Relaxed surfaces of CuRhS4 (P21/c)

Miller indices refer to the conventional cell with roughly a = 5.8 Å, b = 5.7 Å, c = 5.7 Å, beta = 91.0°. A slab's termination, or an adsorbate's site, needn't be the most stable one. Unless it was free, the lattice is the bulk crystal's, which may come from another functional.

A (010) slab (4 Cu, 4 Rh and 16 S atoms), relaxed in r2SCAN:
24
Lattice="5.7075 0 0 -0.1067 5.8465 0 0 0 24.1594" pbc="T T F"
S 3.37 5.105 7.135
S 5.035 2.305 7.155
Cu 5.584 0.06 7.906
Rh 2.862 2.906 7.867
S 2.244 0.593 8.168
S 0.563 3.491 8.335
S 3.445 3.513 10.008
S 5.109 0.671 10.113
Cu 2.845 0.026 10.629
Rh -0.042 2.949 10.651
S 0.498 5.241 11.233
S 2.199 2.372 11.257
S 5.052 2.372 12.903
S 3.352 5.241 12.927
Cu 5.699 0.026 13.53
Rh 2.812 2.949 13.508
S 2.255 0.671 14.046
S 0.592 3.513 14.151
S 3.417 3.491 15.824
S 5.098 0.593 15.992
Cu 2.73 0.06 16.254
Rh 0.008 2.906 16.292
S 2.182 2.305 17.005
S 0.516 5.105 17.024

A (010) slab with H added as an adsorbate (8 Cu, 1 H, 8 Rh and 32 S atoms), relaxed in r2SCAN with the first 24 atoms held:
49
Lattice="5.6007 5.8465 0 -5.8142 5.8465 0 0 0 24.1594" pbc="T T F"
S -0.672 2.305 5.905
S -2.338 5.105 5.885
S 3.37 5.105 5.885
S -0.779 8.151 5.905
Rh -2.846 2.906 6.617
Rh -2.953 8.753 6.617
Cu -0.231 5.907 6.656
Cu 5.477 5.907 6.656
S -3.57 6.44 6.918
S 2.137 6.44 6.918
S 0.563 3.491 7.085
S 0.456 9.337 7.085
S -2.262 3.513 8.758
S -2.369 9.36 8.758
S -0.599 0.671 8.863
S -0.705 6.517 8.863
Rh -0.042 2.949 9.401
Cu -2.969 5.873 9.379
Cu 2.739 5.873 9.379
Rh -0.149 8.795 9.401
S 2.199 2.372 10.007
S -5.209 5.241 9.983
S 0.498 5.241 9.983
S 2.092 8.219 10.007
S -0.654 2.368 11.644
S -0.757 8.201 11.647
S -2.356 5.231 11.674
S 3.367 5.229 11.69
Rh -2.882 2.94 12.253
Cu -0.116 5.883 12.287
Rh -3.002 8.779 12.26
Cu -0.217 11.655 12.374
S -3.561 6.506 12.797
S 2.161 6.51 12.802
S 0.591 3.505 12.897
S 0.493 9.352 12.861
S -2.304 3.457 14.561
S -2.401 9.309 14.615
S -0.715 6.418 14.707
S 4.999 6.411 14.708
Rh -0.006 2.884 15.03
Cu -3.077 5.895 15.01
Cu 2.627 5.882 15.012
Rh -0.124 8.712 15.147
S 2.157 2.281 15.764
S 0.501 5.084 15.761
S 2.081 8.128 15.775
S 0.424 10.964 15.804
H -0.517 8.455 16.625

A (010) slab with S added as an adsorbate (8 Cu, 8 Rh and 33 S atoms), relaxed in r2SCAN with the first 24 atoms held:
49
Lattice="5.6007 5.8465 0 -5.8142 5.8465 0 0 0 24.1594" pbc="T T F"
S -0.672 2.305 5.905
S -2.338 5.105 5.885
S 3.37 5.105 5.885
S -0.779 8.151 5.905
Rh -2.846 2.906 6.617
Rh -2.953 8.753 6.617
Cu -0.231 5.907 6.656
Cu 5.477 5.907 6.656
S -3.57 6.44 6.918
S 2.137 6.44 6.918
S 0.563 3.491 7.085
S 0.456 9.337 7.085
S -2.262 3.513 8.758
S -2.369 9.36 8.758
S -0.599 0.671 8.863
S -0.705 6.517 8.863
Rh -0.042 2.949 9.401
Cu -2.969 5.873 9.379
Cu 2.739 5.873 9.379
Rh -0.149 8.795 9.401
S 2.199 2.372 10.007
S -5.209 5.241 9.983
S 0.498 5.241 9.983
S 2.092 8.219 10.007
S -0.67 2.373 11.642
S -2.319 5.242 11.737
S 3.336 5.246 11.7
S -0.766 8.208 11.693
Cu -0.035 5.803 12.123
Rh 2.805 2.949 12.272
Rh -2.901 2.956 12.275
Cu 5.565 5.867 12.398
S 2.1 6.523 12.821
S 0.564 3.532 12.888
S -3.538 6.524 12.854
S 0.469 9.386 12.935
S -2.303 3.512 14.534
S -2.438 9.366 14.565
S 4.945 6.473 14.716
Rh -0.039 2.915 15.022
Cu 2.572 5.992 15.029
Cu -3.222 5.991 15.079
Rh -0.134 8.807 15.126
S -0.871 6.502 15.62
S 2.111 2.362 15.764
S 2.092 8.22 15.768
S 0.35 11.031 15.845
S 0.602 5.023 15.94
S -0.763 7.791 17.173

A (010) slab with S added as an adsorbate (8 Cu, 8 Rh and 33 S atoms), relaxed in r2SCAN with the first 24 atoms held:
49
Lattice="5.6007 5.8465 0 -5.8142 5.8465 0 0 0 24.1594" pbc="T T F"
S -0.672 2.305 5.905
S -2.338 5.105 5.885
S 3.37 5.105 5.885
S -0.779 8.151 5.905
Rh -2.846 2.906 6.617
Rh -2.953 8.753 6.617
Cu -0.231 5.907 6.656
Cu 5.477 5.907 6.656
S -3.57 6.44 6.918
S 2.137 6.44 6.918
S 0.563 3.491 7.085
S 0.456 9.337 7.085
S -2.262 3.513 8.758
S -2.369 9.36 8.758
S -0.599 0.671 8.863
S -0.705 6.517 8.863
Rh -0.042 2.949 9.401
Cu -2.969 5.873 9.379
Cu 2.739 5.873 9.379
Rh -0.149 8.795 9.401
S 2.199 2.372 10.007
S -5.209 5.241 9.983
S 0.498 5.241 9.983
S 2.092 8.219 10.007
S -0.652 2.349 11.646
S -0.751 8.237 11.649
S -2.348 5.239 11.697
S 3.358 5.236 11.659
Rh -2.885 2.944 12.251
Rh 2.818 2.949 12.252
Cu -0.106 5.856 12.266
Cu -0.206 11.681 12.426
S 2.139 6.512 12.76
S 0.594 3.488 12.896
S -3.518 6.502 12.875
S 0.499 9.382 12.895
S -2.398 9.364 14.512
S -2.311 3.468 14.568
S -0.636 6.418 14.694
S 4.959 6.459 14.713
Rh 0.012 2.893 15.044
Cu 2.651 5.919 14.966
Rh -0.118 8.722 15.044
Cu -2.846 5.984 15.103
S 2.218 2.363 15.722
S 0.572 5.087 15.739
S 2.062 8.127 15.734
S -0.12 10.707 16.17
S -4.013 5.451 16.981

A (010) slab with S added as an adsorbate (8 Cu, 8 Rh and 33 S atoms), relaxed in r2SCAN with the first 24 atoms held:
49
Lattice="5.6007 5.8465 0 -5.8142 5.8465 0 0 0 24.1594" pbc="T T F"
S -0.672 2.305 5.905
S -2.338 5.105 5.885
S 3.37 5.105 5.885
S -0.779 8.151 5.905
Rh -2.846 2.906 6.617
Rh -2.953 8.753 6.617
Cu -0.231 5.907 6.656
Cu 5.477 5.907 6.656
S -3.57 6.44 6.918
S 2.137 6.44 6.918
S 0.563 3.491 7.085
S 0.456 9.337 7.085
S -2.262 3.513 8.758
S -2.369 9.36 8.758
S -0.599 0.671 8.863
S -0.705 6.517 8.863
Rh -0.042 2.949 9.401
Cu -2.969 5.873 9.379
Cu 2.739 5.873 9.379
Rh -0.149 8.795 9.401
S 2.199 2.372 10.007
S -5.209 5.241 9.983
S 0.498 5.241 9.983
S 2.092 8.219 10.007
S -0.659 2.362 11.65
S -0.751 8.193 11.643
S -2.369 5.217 11.663
S 3.368 5.229 11.667
Rh -3.004 8.768 12.246
Rh -2.89 2.934 12.271
Cu 5.577 5.847 12.34
Cu -0.116 5.868 12.279
S -3.578 6.491 12.776
S 2.168 6.505 12.791
S 0.595 3.493 12.905
S 0.498 9.326 12.908
S -2.405 9.317 14.444
S -2.344 3.457 14.618
S -0.705 6.362 14.599
S -0.573 0.607 14.688
Cu -3.071 5.767 14.948
Cu 2.632 6.001 15.011
Rh 0.128 2.921 15.059
Rh -0.251 8.696 15.08
S 0.549 5.116 15.722
S -3.495 8.051 15.786
S 2.005 8.149 15.811
S 0.395 10.96 15.764
S -1.597 8.403 17.015

A (010) slab (8 Cu, 8 Rh and 32 S atoms), relaxed in r2SCAN with the first 24 atoms held:
48
Lattice="5.6007 5.8465 0 -5.8142 5.8465 0 0 0 24.1594" pbc="T T F"
S -0.672 2.305 5.905
S -2.338 5.105 5.885
S 3.37 5.105 5.885
S -0.779 8.151 5.905
Rh -2.846 2.906 6.617
Rh -2.953 8.753 6.617
Cu -0.231 5.907 6.656
Cu 5.477 5.907 6.656
S -3.57 6.44 6.918
S 2.137 6.44 6.918
S 0.563 3.491 7.085
S 0.456 9.337 7.085
S -2.262 3.513 8.758
S -2.369 9.36 8.758
S -0.599 0.671 8.863
S -0.705 6.517 8.863
Rh -0.042 2.949 9.401
Cu -2.969 5.873 9.379
Cu 2.739 5.873 9.379
Rh -0.149 8.795 9.401
S 2.199 2.372 10.007
S -5.209 5.241 9.983
S 0.498 5.241 9.983
S 2.092 8.219 10.007
S -0.666 2.381 11.655
S -2.336 5.251 11.719
S 3.337 5.252 11.689
S -0.767 8.211 11.685
Cu -0.055 5.823 12.126
Cu -0.024 0.057 12.328
Rh -2.908 2.96 12.272
Rh 2.804 2.96 12.269
S -3.544 6.53 12.842
S 2.109 6.529 12.807
S 0.57 3.551 12.902
S 0.467 9.38 12.926
S -2.308 3.523 14.56
S -2.419 9.361 14.572
S 4.975 6.472 14.727
Rh -0.024 2.951 15.033
Cu 2.581 5.952 15.008
Cu -3.088 5.923 15.052
Rh -0.115 8.771 15.064
S -0.838 6.567 15.403
S 2.137 2.359 15.748
S 2.068 8.181 15.747
S 0.382 10.996 15.787
S 0.531 5.096 15.869
